Relaxed structures from a DFT study of the etch step (*O)3SiF + H2O(g) + H2O(g) → (*O)2SiF(OH) + *OH + H2O(g) (H2O breaking the Si-O back bond, with a second H2O as the proton's relay) on α-cristobalite SiO2(101) with 4.9 single silanols per nm²

They can include metastable forms, forms that only their symmetry keeps from distorting, and reference structures, such as a clean host or a free molecule. Many lattices were held, and may come from another functional. Learned potentials proposed many of the starting structures, and made any amorphous part.

A slab (1 F, 19 H, 65 O and 32 Si atoms), relaxed in r2SCAN+rVV10 with the first 40 atoms held:
117
Lattice="12.8567 0 0 -2.0524 12.6918 0 0 0 25" pbc="T T F"
H 7.08 2.814 6
H 3.353 5.987 6
H -0.375 9.16 6
H 8.755 12.333 6
H 1.73 0.184 6.474
H 10.859 3.357 6.474
H 7.132 6.53 6.474
H 3.405 9.703 6.474
O 5.86 1.102 7.332
O 2.133 4.275 7.332
O 11.262 7.448 7.332
O 7.535 10.621 7.332
Si 6.589 2.542 7.355
Si 2.862 5.715 7.355
Si -0.866 8.888 7.355
Si 8.264 12.061 7.355
Si 2.254 0.295 7.843
O 9.267 0.518 7.774
Si 11.383 3.467 7.843
O 5.539 3.691 7.774
Si 7.656 6.64 7.843
O 1.812 6.864 7.774
Si 3.929 9.813 7.843
O 10.941 10.037 7.774
O 0 2.816 7.898
O 9.129 5.989 7.898
O 5.402 9.162 7.898
O 1.675 12.335 7.898
Si 5.232 0.017 8.345
O 2.383 1.84 8.29
Si 1.505 3.19 8.345
O 11.512 5.013 8.29
Si 10.634 6.363 8.345
O 7.785 8.186 8.29
Si 6.907 9.536 8.345
O 4.058 11.358 8.29
O 7.806 2.577 8.414
O 4.078 5.75 8.414
O 0.351 8.923 8.414
O 9.481 12.096 8.414
Si 9.109 1.721 8.846
Si 5.378 4.891 8.844
Si 10.778 11.238 8.848
O 10.407 2.681 8.864
O 6.678 5.851 8.865
Si 1.651 8.063 8.857
O 2.954 9.021 8.865
O -0.772 12.189 8.867
O 5.234 0.637 9.84
O 1.539 3.843 9.817
O 10.653 7.015 9.822
O 6.906 10.164 9.834
O 8.948 1.133 10.342
O 5.198 4.263 10.318
O 10.544 10.658 10.335
O 1.473 7.484 10.355
O 0.095 2.169 11.219
Si 4.59 0.436 11.308
Si 0.875 3.589 11.26
O 9.168 5.408 11.256
Si 9.989 6.803 11.273
Si 6.268 9.984 11.301
O 5.439 8.599 11.365
O 1.785 11.698 11.354
O 3.578 1.646 11.644
O -0.159 4.79 11.587
O 9.001 8.029 11.622
O 5.294 11.229 11.634
Si 5.689 4.524 11.836
Si 11.093 10.864 11.844
Si 9.465 1.397 11.855
Si 1.949 7.683 11.895
O -0.313 10.182 11.988
O 10.915 0.754 12.128
O 7.154 3.89 12.096
O 5.834 6.107 12.108
O 3.417 7.051 12.135
O 9.595 2.976 12.164
O -1.602 12.43 12.202
Si 8.691 4.3 12.336
O 2.063 9.246 12.28
O 5.772 0.477 12.422
Si 12.473 1.111 12.356
O 2.02 3.602 12.395
O 11.153 6.783 12.398
Si 4.961 7.437 12.388
O 7.444 9.996 12.409
Si 1.191 10.603 12.398
Si -0.385 5.907 12.739
Si 5.086 12.381 12.745
O 8.391 0.692 12.836
Si 3.37 2.788 12.789
O 4.626 3.814 12.814
O 0.893 6.892 12.836
Si 8.775 9.155 12.768
O 10.056 10.134 12.848
O -0.144 1.769 13.826
O 8.865 4.899 13.849
O 5.184 7.871 13.943
O 1.165 11.179 13.908
H 0.746 1.68 14.198
O 3.153 2.127 14.239
H 9.772 4.924 14.19
O -0.755 5.183 14.153
H 5.999 8.338 14.171
O 8.419 8.486 14.206
F 4.915 11.706 14.161
H 1.856 11.765 14.228
H -0.327 4.339 14.343
H 9.059 7.905 14.625
H 7.208 5.26 14.821
H 3.821 2.41 14.924
H 5.907 6.103 14.87
O 6.339 5.323 15.249
H 5.487 3.826 15.533
O 5.072 2.978 15.816
H 5.019 3.031 16.774

A slab (1 F, 19 H, 65 O and 32 Si atoms), relaxed in r2SCAN+rVV10 with the first 40 atoms held:
117
Lattice="12.8567 0 0 -2.0524 12.6918 0 0 0 25" pbc="T T F"
H 7.08 2.814 6
H 3.353 5.987 6
H -0.375 9.16 6
H 8.755 12.333 6
H 1.73 0.184 6.474
H 10.859 3.357 6.474
H 7.132 6.53 6.474
H 3.405 9.703 6.474
O 5.86 1.102 7.332
O 2.133 4.275 7.332
O 11.262 7.448 7.332
O 7.535 10.621 7.332
Si 6.589 2.542 7.355
Si 2.862 5.715 7.355
Si -0.866 8.888 7.355
Si 8.264 12.061 7.355
Si 2.254 0.295 7.843
O 9.267 0.518 7.774
Si 11.383 3.467 7.843
O 5.539 3.691 7.774
Si 7.656 6.64 7.843
O 1.812 6.864 7.774
Si 3.929 9.813 7.843
O 10.941 10.037 7.774
O 0 2.816 7.898
O 9.129 5.989 7.898
O 5.402 9.162 7.898
O 1.675 12.335 7.898
Si 5.232 0.017 8.345
O 2.383 1.84 8.29
Si 1.505 3.19 8.345
O 11.512 5.013 8.29
Si 10.634 6.363 8.345
O 7.785 8.186 8.29
Si 6.907 9.536 8.345
O 4.058 11.358 8.29
O 7.806 2.577 8.414
O 4.078 5.75 8.414
O 0.351 8.923 8.414
O 9.481 12.096 8.414
Si 9.109 1.723 8.839
Si 5.379 4.895 8.847
O 10.41 2.678 8.86
O 6.68 5.851 8.866
Si 1.644 8.059 8.852
O 2.952 9.013 8.87
Si 10.769 11.236 8.855
O -0.773 12.181 8.869
O 1.57 3.805 9.834
O 10.738 7.055 9.793
O 6.903 10.163 9.845
O 5.28 0.566 9.876
O 8.918 1.155 10.325
O 5.201 4.316 10.348
O 1.416 7.425 10.323
O 10.458 10.701 10.348
O 9.203 5.41 11.087
Si 10.055 6.776 11.214
Si 4.615 0.279 11.323
O 0.229 2.071 11.285
Si 0.973 3.508 11.298
O 5.493 8.49 11.269
Si 6.314 9.895 11.322
O 1.747 11.573 11.254
O 3.63 1.524 11.645
O -0.109 4.652 11.645
O 9.053 7.975 11.569
Si 9.463 1.483 11.809
O 5.375 11.11 11.811
Si 5.746 4.506 11.858
Si 1.895 7.599 11.858
O -0.395 10.145 11.885
Si 11.008 10.82 11.865
O 10.885 0.73 11.992
O 3.398 7.027 12.028
O 9.729 3.066 12.07
O 7.242 3.931 12.052
Si 8.786 4.361 12.248
O 5.8 6.064 12.285
Si 4.923 7.418 12.342
O 1.921 9.143 12.275
Si 1.102 10.532 12.331
Si 12.417 1.065 12.356
O 2.164 3.548 12.398
O 11.197 6.689 12.354
O 7.47 9.84 12.443
O -1.694 12.356 12.353
O 5.688 0.204 12.551
O 8.359 0.952 12.828
Si 3.475 2.671 12.778
O 4.779 3.646 12.837
Si -0.372 5.799 12.753
O 0.922 6.758 12.84
Si 8.798 9.002 12.79
O 10.033 10.038 12.892
Si 4.602 11.711 13.093
H 7.922 1.535 13.497
O 9.007 5.064 13.707
O 3.612 10.579 13.728
O -0.287 1.827 13.799
O 4.996 8.083 13.839
O 1.033 11.208 13.81
H 3.991 9.702 13.91
H 9.903 4.986 14.071
H 6.183 2.699 14.184
O -0.773 5.098 14.17
H 8.74 7.259 14.19
H 5.873 8.15 14.24
O 8.509 8.198 14.17
H 3.001 1.127 14.303
O 3.376 2.014 14.256
H -0.414 4.213 14.316
H 1.891 11.085 14.252
F 5.429 12.069 14.401
H 12.333 1.326 14.584
O 6.972 2.347 14.622
H 6.641 1.674 15.226

A slab (1 F, 19 H, 65 O and 32 Si atoms), relaxed in r2SCAN+rVV10 with the first 40 atoms held:
117
Lattice="12.8567 0 0 -2.0524 12.6918 0 0 0 25" pbc="T T F"
H 7.08 2.814 6
H 3.353 5.987 6
H -0.375 9.16 6
H 8.755 12.333 6
H 1.73 0.184 6.474
H 10.859 3.357 6.474
H 7.132 6.53 6.474
H 3.405 9.703 6.474
O 5.86 1.102 7.332
O 2.133 4.275 7.332
O 11.262 7.448 7.332
O 7.535 10.621 7.332
Si 6.589 2.542 7.355
Si 2.862 5.715 7.355
Si -0.866 8.888 7.355
Si 8.264 12.061 7.355
Si 2.254 0.295 7.843
O 9.267 0.518 7.774
Si 11.383 3.467 7.843
O 5.539 3.691 7.774
Si 7.656 6.64 7.843
O 1.812 6.864 7.774
Si 3.929 9.813 7.843
O 10.941 10.037 7.774
O 0 2.816 7.898
O 9.129 5.989 7.898
O 5.402 9.162 7.898
O 1.675 12.335 7.898
Si 5.232 0.017 8.345
O 2.383 1.84 8.29
Si 1.505 3.19 8.345
O 11.512 5.013 8.29
Si 10.634 6.363 8.345
O 7.785 8.186 8.29
Si 6.907 9.536 8.345
O 4.058 11.358 8.29
O 7.806 2.577 8.414
O 4.078 5.75 8.414
O 0.351 8.923 8.414
O 9.481 12.096 8.414
Si 9.111 1.723 8.845
O 10.409 2.68 8.867
Si 5.378 4.891 8.853
O 6.68 5.847 8.866
Si 1.649 8.064 8.858
O 2.953 9.02 8.865
Si 10.777 11.236 8.853
O -0.773 12.19 8.867
O 5.23 0.636 9.841
O 1.532 3.861 9.806
O 10.669 7.021 9.815
O 6.918 10.165 9.832
O 5.207 4.292 10.349
O 10.537 10.667 10.342
O 8.951 1.151 10.35
O 1.452 7.487 10.353
O 0.167 2.152 11.236
O 9.17 5.389 11.204
Si 4.594 0.414 11.309
Si 0.889 3.602 11.254
Si 9.988 6.79 11.251
O 5.461 8.556 11.316
Si 6.28 9.948 11.295
O 1.779 11.687 11.358
O -0.175 4.768 11.596
O 8.982 8.002 11.586
O 5.305 11.198 11.628
O 3.597 1.633 11.669
Si 9.473 1.416 11.859
Si 5.689 4.536 11.876
Si 1.93 7.685 11.892
Si 11.075 10.846 11.861
O -0.324 10.181 11.991
O 10.929 0.795 12.136
O 3.401 7.058 12.106
O 9.574 2.986 12.211
O 7.162 3.923 12.164
O 5.797 6.104 12.21
O -1.63 12.409 12.246
O 2.077 3.686 12.346
O 2.045 9.242 12.289
O 5.793 0.453 12.407
Si 12.495 1.118 12.377
Si 8.71 4.343 12.354
O 11.14 6.769 12.384
Si 4.933 7.462 12.403
O 7.453 9.979 12.405
Si 1.178 10.603 12.419
Si -0.399 5.899 12.739
Si 5.103 12.349 12.729
O 8.395 0.692 12.837
Si 3.35 2.791 12.784
O 0.88 6.881 12.83
Si 8.764 9.101 12.761
O 10.039 10.09 12.849
O 4.681 3.73 12.866
O -0.118 1.8 13.835
O 8.951 5.009 13.822
O 5.084 8.034 13.906
O 1.152 11.183 13.915
H 9.867 4.989 14.141
H 0.801 1.788 14.154
O 2.921 2.182 14.214
H 6.272 2.766 14.232
O -0.775 5.177 14.152
H 5.971 8.224 14.234
O 8.424 8.363 14.167
F 4.966 11.705 14.163
H -0.371 4.32 14.335
H 8.754 7.466 14.299
H 1.831 11.762 14.302
H 7.486 1.874 14.497
H 3.498 1.531 14.681
O 6.635 2.135 14.87
H 5.457 0.925 15.174
O 4.611 0.428 15.309
H 4.567 0.219 16.247

A slab (1 F, 19 H, 65 O and 32 Si atoms), relaxed in r2SCAN+rVV10 with the first 40 atoms held:
117
Lattice="12.8567 0 0 -2.0524 12.6918 0 0 0 25" pbc="T T F"
H 7.08 2.814 6
H 3.353 5.987 6
H -0.375 9.16 6
H 8.755 12.333 6
H 1.73 0.184 6.474
H 10.859 3.357 6.474
H 7.132 6.53 6.474
H 3.405 9.703 6.474
O 5.86 1.102 7.332
O 2.133 4.275 7.332
O 11.262 7.448 7.332
O 7.535 10.621 7.332
Si 6.589 2.542 7.355
Si 2.862 5.715 7.355
Si -0.866 8.888 7.355
Si 8.264 12.061 7.355
Si 2.254 0.295 7.843
O 9.267 0.518 7.774
Si 11.383 3.467 7.843
O 5.539 3.691 7.774
Si 7.656 6.64 7.843
O 1.812 6.864 7.774
Si 3.929 9.813 7.843
O 10.941 10.037 7.774
O 0 2.816 7.898
O 9.129 5.989 7.898
O 5.402 9.162 7.898
O 1.675 12.335 7.898
Si 5.232 0.017 8.345
O 2.383 1.84 8.29
Si 1.505 3.19 8.345
O 11.512 5.013 8.29
Si 10.634 6.363 8.345
O 7.785 8.186 8.29
Si 6.907 9.536 8.345
O 4.058 11.358 8.29
O 7.806 2.577 8.414
O 4.078 5.75 8.414
O 0.351 8.923 8.414
O 9.481 12.096 8.414
Si 9.112 1.721 8.847
Si 10.778 11.238 8.849
O 10.408 2.683 8.865
Si 5.378 4.891 8.853
O 6.68 5.847 8.866
Si 1.649 8.063 8.853
O 2.952 9.021 8.867
O -0.771 12.189 8.867
O 5.226 0.632 9.841
O 1.538 3.876 9.797
O 10.666 7.012 9.821
O 6.899 10.172 9.832
O 8.968 1.13 10.343
O 5.201 4.294 10.348
O 1.448 7.473 10.344
O 10.553 10.664 10.34
O 0.217 2.146 11.229
O 9.19 5.377 11.242
Si 4.622 0.441 11.326
Si 0.914 3.607 11.252
Si 9.999 6.78 11.265
O 5.482 8.544 11.324
Si 6.274 9.954 11.304
O 1.804 11.708 11.402
O -0.168 4.758 11.598
O 8.999 7.996 11.605
O 3.609 1.646 11.675
O 5.276 11.172 11.672
Si 9.505 1.377 11.853
Si 5.699 4.527 11.871
Si 1.947 7.651 11.875
Si 11.093 10.849 11.855
O -0.304 10.173 11.998
O 10.981 0.788 12.107
O 7.17 3.903 12.133
O 3.42 7.031 12.076
O 9.591 2.953 12.188
O 5.821 6.094 12.214
O -1.583 12.405 12.246
O 2.104 3.714 12.334
O 2.063 9.212 12.274
O 5.838 0.502 12.396
Si 12.538 1.118 12.372
Si 8.719 4.297 12.355
O 11.16 6.768 12.393
Si 4.947 7.446 12.397
O 7.47 9.988 12.392
Si 1.211 10.576 12.388
Si -0.385 5.886 12.742
O 8.474 0.605 12.823
Si 3.357 2.8 12.801
O 0.898 6.866 12.831
Si 8.776 9.113 12.76
O 10.062 10.093 12.846
Si 5.12 12.361 12.757
O 4.698 3.731 12.872
O -0.072 1.797 13.829
O 8.936 4.912 13.852
O 5.055 8.012 13.906
O 1.332 11.195 13.894
H 0.852 1.812 14.138
H 6.275 2.779 14.102
O 2.908 2.195 14.217
H 9.857 4.917 14.16
O -0.756 5.172 14.16
O 8.436 8.402 14.181
F 4.912 11.727 14.187
H 5.929 8.233 14.252
H -0.332 4.328 14.357
H 8.805 7.53 14.353
H 1.016 10.654 14.623
H 3.52 1.579 14.74
O 6.66 2.209 14.781
H 2.494 12.52 14.932
H 7.349 2.738 15.195
H 5.392 1.057 15.38
O 4.518 0.631 15.472

A slab (1 F, 19 H, 65 O and 32 Si atoms), relaxed in r2SCAN+rVV10 with the first 40 atoms held:
117
Lattice="12.8567 0 0 -2.0524 12.6918 0 0 0 25" pbc="T T F"
H 7.08 2.814 6
H 3.353 5.987 6
H -0.375 9.16 6
H 8.755 12.333 6
H 1.73 0.184 6.474
H 10.859 3.357 6.474
H 7.132 6.53 6.474
H 3.405 9.703 6.474
O 5.86 1.102 7.332
O 2.133 4.275 7.332
O 11.262 7.448 7.332
O 7.535 10.621 7.332
Si 6.589 2.542 7.355
Si 2.862 5.715 7.355
Si -0.866 8.888 7.355
Si 8.264 12.061 7.355
Si 2.254 0.295 7.843
O 9.267 0.518 7.774
Si 11.383 3.467 7.843
O 5.539 3.691 7.774
Si 7.656 6.64 7.843
O 1.812 6.864 7.774
Si 3.929 9.813 7.843
O 10.941 10.037 7.774
O 0 2.816 7.898
O 9.129 5.989 7.898
O 5.402 9.162 7.898
O 1.675 12.335 7.898
Si 5.232 0.017 8.345
O 2.383 1.84 8.29
Si 1.505 3.19 8.345
O 11.512 5.013 8.29
Si 10.634 6.363 8.345
O 7.785 8.186 8.29
Si 6.907 9.536 8.345
O 4.058 11.358 8.29
O 7.806 2.577 8.414
O 4.078 5.75 8.414
O 0.351 8.923 8.414
O 9.481 12.096 8.414
Si 9.11 1.724 8.847
Si 5.371 4.892 8.845
O 10.409 2.679 8.868
O 6.682 5.839 8.87
Si 1.652 8.065 8.856
O 2.955 9.022 8.864
Si 10.778 11.236 8.855
O -0.772 12.19 8.866
O 5.252 0.642 9.838
O 1.529 3.86 9.805
O 10.678 6.977 9.837
O 6.938 10.163 9.832
O 5.121 4.287 10.324
O 10.556 10.668 10.349
O 8.944 1.167 10.36
O 1.474 7.49 10.352
O 0.176 2.143 11.235
Si 4.613 0.386 11.297
Si 0.903 3.592 11.261
O 9.218 5.363 11.306
Si 10.052 6.755 11.304
O 5.55 8.481 11.295
Si 6.322 9.898 11.296
O 1.804 11.656 11.302
O -0.15 4.753 11.632
O 9.049 7.976 11.625
O 5.306 11.115 11.639
O 3.607 1.587 11.677
Si 5.676 4.477 11.825
Si 9.466 1.392 11.874
Si 1.977 7.686 11.883
Si -1.755 10.848 11.866
O 7.145 3.808 11.956
O -0.295 10.186 12
O 10.931 0.78 12.117
O 3.452 7.054 12.078
O 5.825 6.029 12.216
O 9.535 2.943 12.316
O 2.11 3.655 12.333
O 2.093 9.245 12.283
O -1.616 12.411 12.253
O 5.806 0.395 12.407
Si 12.494 1.113 12.373
Si 8.639 4.291 12.356
O 11.207 6.739 12.429
Si 4.991 7.41 12.388
O 7.494 9.951 12.404
Si 1.217 10.599 12.396
Si 5.108 12.274 12.727
O 8.396 0.622 12.833
Si 3.362 2.749 12.786
Si -0.317 5.881 12.795
O 0.937 6.897 12.828
Si 8.811 9.089 12.779
O 4.716 3.665 12.859
O 10.075 10.091 12.861
O -0.155 1.804 13.832
O 8.684 4.996 13.822
O 5.155 7.992 13.886
O 1.219 11.226 13.878
H 6.215 2.754 14.047
H 0.755 1.812 14.172
H 7.461 1.874 14.186
O 2.94 2.153 14.222
O -0.479 5.186 14.244
H 6.048 8.166 14.211
O 8.464 8.372 14.196
F 4.965 11.648 14.167
H -0.542 4.225 14.274
H 1.939 11.759 14.251
H 8.88 7.521 14.376
H 8.347 4.481 14.564
H 3.539 1.533 14.699
O 6.771 2.312 14.708
H 5.568 1.029 15.206
O 4.741 0.51 15.333
H 4.708 0.278 16.266

A slab (1 F, 19 H, 65 O and 32 Si atoms), relaxed in r2SCAN+rVV10 with the first 40 atoms held:
117
Lattice="12.8567 0 0 -2.0524 12.6918 0 0 0 25" pbc="T T F"
H 7.08 2.814 6
H 3.353 5.987 6
H -0.375 9.16 6
H 8.755 12.333 6
H 1.73 0.184 6.474
H 10.859 3.357 6.474
H 7.132 6.53 6.474
H 3.405 9.703 6.474
O 5.86 1.102 7.332
O 2.133 4.275 7.332
O 11.262 7.448 7.332
O 7.535 10.621 7.332
Si 6.589 2.542 7.355
Si 2.862 5.715 7.355
Si -0.866 8.888 7.355
Si 8.264 12.061 7.355
Si 2.254 0.295 7.843
O 9.267 0.518 7.774
Si 11.383 3.467 7.843
O 5.539 3.691 7.774
Si 7.656 6.64 7.843
O 1.812 6.864 7.774
Si 3.929 9.813 7.843
O 10.941 10.037 7.774
O 0 2.816 7.898
O 9.129 5.989 7.898
O 5.402 9.162 7.898
O 1.675 12.335 7.898
Si 5.232 0.017 8.345
O 2.383 1.84 8.29
Si 1.505 3.19 8.345
O 11.512 5.013 8.29
Si 10.634 6.363 8.345
O 7.785 8.186 8.29
Si 6.907 9.536 8.345
O 4.058 11.358 8.29
O 7.806 2.577 8.414
O 4.078 5.75 8.414
O 0.351 8.923 8.414
O 9.481 12.096 8.414
Si 9.108 1.721 8.846
Si 5.378 4.89 8.846
Si 10.778 11.239 8.847
O 10.407 2.68 8.864
O 6.678 5.85 8.866
Si 1.65 8.064 8.859
O 2.955 9.019 8.866
O -0.772 12.19 8.867
O 5.26 0.64 9.835
O 1.542 3.835 9.823
O 10.648 7.012 9.824
O 6.905 10.154 9.839
O 8.942 1.131 10.34
O 5.193 4.264 10.32
O 10.541 10.672 10.338
O 1.461 7.505 10.364
O 0.091 2.153 11.21
Si 4.606 0.415 11.291
Si 0.877 3.569 11.264
O 9.168 5.397 11.259
Si 9.988 6.793 11.276
Si 6.273 9.971 11.309
O 1.787 11.683 11.308
O 5.448 8.583 11.38
O 3.575 1.617 11.606
O -0.15 4.771 11.601
O 9.001 8.018 11.632
O 5.295 11.213 11.642
Si 5.68 4.507 11.843
Si -1.758 10.866 11.844
Si 9.456 1.388 11.853
Si 1.937 7.688 11.907
O -0.303 10.197 11.972
O 10.907 0.739 12.115
O 7.149 3.879 12.093
O 5.811 6.087 12.135
O 3.406 7.05 12.123
O 9.593 2.967 12.167
O -1.601 12.43 12.234
Si 8.686 4.289 12.339
O 2.047 9.242 12.33
O 5.773 0.462 12.416
Si 12.459 1.107 12.353
O 2.018 3.555 12.408
O 11.155 6.771 12.396
Si 4.948 7.427 12.398
O 7.45 9.985 12.416
Si 1.205 10.619 12.392
Si -0.386 5.894 12.746
O 8.385 0.685 12.834
Si 3.376 2.738 12.768
O 4.622 3.772 12.811
O 0.888 6.881 12.843
Si 8.784 9.149 12.776
O 10.067 10.126 12.846
Si 5.083 12.366 12.754
O -0.179 1.787 13.819
O 8.852 4.885 13.853
O 1.301 11.219 13.889
O 5.151 7.855 13.956
H 1.244 12.169 14.043
H 0.709 1.715 14.195
O 3.179 2.004 14.194
H 9.758 4.926 14.193
O -0.761 5.171 14.159
H 5.905 8.408 14.192
O 8.449 8.492 14.223
F 4.941 11.694 14.171
H -0.366 4.309 14.331
H 9.115 7.957 14.661
H 7.19 5.232 14.828
H 3.824 2.315 14.894
H 5.904 6.095 14.879
O 6.312 5.292 15.235
H 5.444 3.803 15.515
O 5.028 2.951 15.787
H 5.006 2.969 16.747

A slab (1 F, 17 H, 64 O and 32 Si atoms), relaxed in r2SCAN+rVV10 with the first 40 atoms held:
114
Lattice="12.8567 0 0 -2.0524 12.6918 0 0 0 25" pbc="T T F"
H 7.08 2.814 6
H 3.353 5.987 6
H -0.375 9.16 6
H 8.755 12.333 6
H 1.73 0.184 6.474
H 10.859 3.357 6.474
H 7.132 6.53 6.474
H 3.405 9.703 6.474
O 5.86 1.102 7.332
O 2.133 4.275 7.332
O 11.262 7.448 7.332
O 7.535 10.621 7.332
Si 6.589 2.542 7.355
Si 2.862 5.715 7.355
Si -0.866 8.888 7.355
Si 8.264 12.061 7.355
Si 2.254 0.295 7.843
O 9.267 0.518 7.774
Si 11.383 3.467 7.843
O 5.539 3.691 7.774
Si 7.656 6.64 7.843
O 1.812 6.864 7.774
Si 3.929 9.813 7.843
O 10.941 10.037 7.774
O 0 2.816 7.898
O 9.129 5.989 7.898
O 5.402 9.162 7.898
O 1.675 12.335 7.898
Si 5.232 0.017 8.345
O 2.383 1.84 8.29
Si 1.505 3.19 8.345
O 11.512 5.013 8.29
Si 10.634 6.363 8.345
O 7.785 8.186 8.29
Si 6.907 9.536 8.345
O 4.058 11.358 8.29
O 7.806 2.577 8.414
O 4.078 5.75 8.414
O 0.351 8.923 8.414
O 9.481 12.096 8.414
Si 5.381 4.894 8.847
Si 9.105 1.717 8.85
O 10.406 2.672 8.866
O 6.679 5.851 8.862
Si 1.651 8.065 8.853
O 2.953 9.022 8.863
Si 10.781 11.238 8.854
O -0.773 12.194 8.863
O 5.259 0.644 9.838
O 1.52 3.859 9.811
O 10.639 7.028 9.815
O 6.952 10.155 9.826
O 8.9 1.113 10.347
O 5.219 4.294 10.34
O 1.452 7.485 10.347
O 10.593 10.68 10.356
H 5.371 12.02 10.882
O -0.012 2.276 11.231
Si 0.808 3.672 11.241
Si 4.551 0.529 11.286
O 9.014 5.562 11.262
Si 9.922 6.904 11.251
Si 6.211 10.018 11.258
O 5.412 8.616 11.351
O 5.152 11.236 11.4
O 1.731 11.806 11.373
O 3.501 1.751 11.501
O -0.19 4.907 11.532
O 8.988 8.182 11.546
Si 9.381 1.509 11.855
Si 5.65 4.579 11.873
Si 1.906 7.734 11.884
Si 11.052 10.964 11.887
O 9.553 3.108 11.985
O 10.813 0.859 12.193
O 7.108 3.958 12.23
O 5.761 6.151 12.179
O 3.365 7.106 12.156
O 2.024 9.309 12.211
O -0.341 10.354 12.16
O -1.699 12.546 12.192
Si 8.663 4.409 12.343
O 5.679 0.722 12.414
Si 12.376 1.22 12.375
O 1.955 3.692 12.385
O 11.075 6.85 12.389
Si 4.907 7.507 12.423
O 7.363 10.096 12.393
Si 1.215 10.687 12.43
Si 3.29 2.834 12.697
Si -0.447 5.992 12.711
Si 8.7 9.257 12.733
O 4.58 3.811 12.818
O 0.819 6.991 12.832
O 8.282 0.939 12.88
O 9.973 10.25 12.857
Si 6.827 0.74 13.536
O -0.205 1.885 13.837
O 8.963 4.923 13.853
O 5.077 8.041 13.938
O 1.435 11.247 13.94
O 2.958 2.116 14.118
H 9.894 4.94 14.126
O -0.81 5.224 14.103
O 8.353 8.501 14.13
H 0.7 1.802 14.172
H 5.967 8.266 14.239
H -0.377 4.381 14.283
F 4.735 12.063 14.318
H 6.5 2.779 14.374
H 8.896 7.756 14.406
H 2.23 10.959 14.398
H 3.63 1.563 14.53
O 6.481 1.858 14.653

A slab (1 F, 17 H, 64 O and 32 Si atoms), relaxed in r2SCAN+rVV10 with the first 40 atoms held:
114
Lattice="12.8567 0 0 -2.0524 12.6918 0 0 0 25" pbc="T T F"
H 7.08 2.814 6
H 3.353 5.987 6
H -0.375 9.16 6
H 8.755 12.333 6
H 1.73 0.184 6.474
H 10.859 3.357 6.474
H 7.132 6.53 6.474
H 3.405 9.703 6.474
O 5.86 1.102 7.332
O 2.133 4.275 7.332
O 11.262 7.448 7.332
O 7.535 10.621 7.332
Si 6.589 2.542 7.355
Si 2.862 5.715 7.355
Si -0.866 8.888 7.355
Si 8.264 12.061 7.355
Si 2.254 0.295 7.843
O 9.267 0.518 7.774
Si 11.383 3.467 7.843
O 5.539 3.691 7.774
Si 7.656 6.64 7.843
O 1.812 6.864 7.774
Si 3.929 9.813 7.843
O 10.941 10.037 7.774
O 0 2.816 7.898
O 9.129 5.989 7.898
O 5.402 9.162 7.898
O 1.675 12.335 7.898
Si 5.232 0.017 8.345
O 2.383 1.84 8.29
Si 1.505 3.19 8.345
O 11.512 5.013 8.29
Si 10.634 6.363 8.345
O 7.785 8.186 8.29
Si 6.907 9.536 8.345
O 4.058 11.358 8.29
O 7.806 2.577 8.414
O 4.078 5.75 8.414
O 0.351 8.923 8.414
O 9.481 12.096 8.414
Si 9.105 1.719 8.852
O 10.407 2.675 8.863
Si 5.378 4.891 8.855
O 6.682 5.844 8.864
Si 1.651 8.067 8.853
O 2.956 9.018 8.866
Si 10.781 11.239 8.852
O -0.771 12.192 8.867
O 5.261 0.661 9.826
O 1.523 3.837 9.82
O 10.657 7.01 9.822
O 6.903 10.167 9.828
O 8.919 1.147 10.353
O 5.184 4.307 10.352
O 1.445 7.512 10.357
O 10.586 10.673 10.354
O 0.02 2.194 11.223
Si 0.824 3.601 11.249
O 9.1 5.434 11.233
O 5.65 8.305 11.225
Si 4.557 0.448 11.25
Si 9.962 6.807 11.258
Si 6.232 9.826 11.253
O 1.822 11.675 11.295
O 3.426 1.586 11.489
O 5.034 10.879 11.524
O -0.185 4.819 11.563
O 8.989 8.051 11.58
Si 9.397 1.437 11.87
Si 5.64 4.432 11.903
Si 1.93 7.697 11.893
Si 11.054 10.909 11.887
O 7.133 3.845 12.123
O 3.41 7.092 12.09
O -0.324 10.308 12.127
O 10.832 0.773 12.18
O 9.578 3.018 12.151
O -1.687 12.478 12.25
Si 8.659 4.334 12.344
O 2.031 9.255 12.32
O 5.645 0.678 12.422
Si 12.385 1.159 12.379
O 1.979 3.611 12.387
O 5.723 5.963 12.389
O 11.119 6.786 12.393
Si 4.969 7.387 12.383
O 7.383 9.985 12.389
Si 1.225 10.648 12.403
H 4.67 10.834 12.422
Si 3.262 2.67 12.69
Si -0.411 5.92 12.732
Si 8.722 9.149 12.741
O 4.589 3.587 12.799
O 0.872 6.903 12.83
O 9.992 10.151 12.846
O 8.311 0.779 12.871
Si 6.844 0.57 13.469
O -0.217 1.854 13.833
O 8.878 4.975 13.826
O 5.127 8.138 13.817
O 1.411 11.348 13.87
H 0.7 1.812 14.147
O 2.885 1.903 14.08
O -0.76 5.175 14.138
O 4.596 11.78 14.144
H 3.21 1.001 14.201
H 9.785 4.935 14.161
H 6.03 8.195 14.159
O 8.382 8.415 14.156
H -0.396 4.292 14.277
H 8.786 7.558 14.33
H 2.271 11.21 14.288
F 6.619 1.657 14.59
H 5.296 11.423 14.698
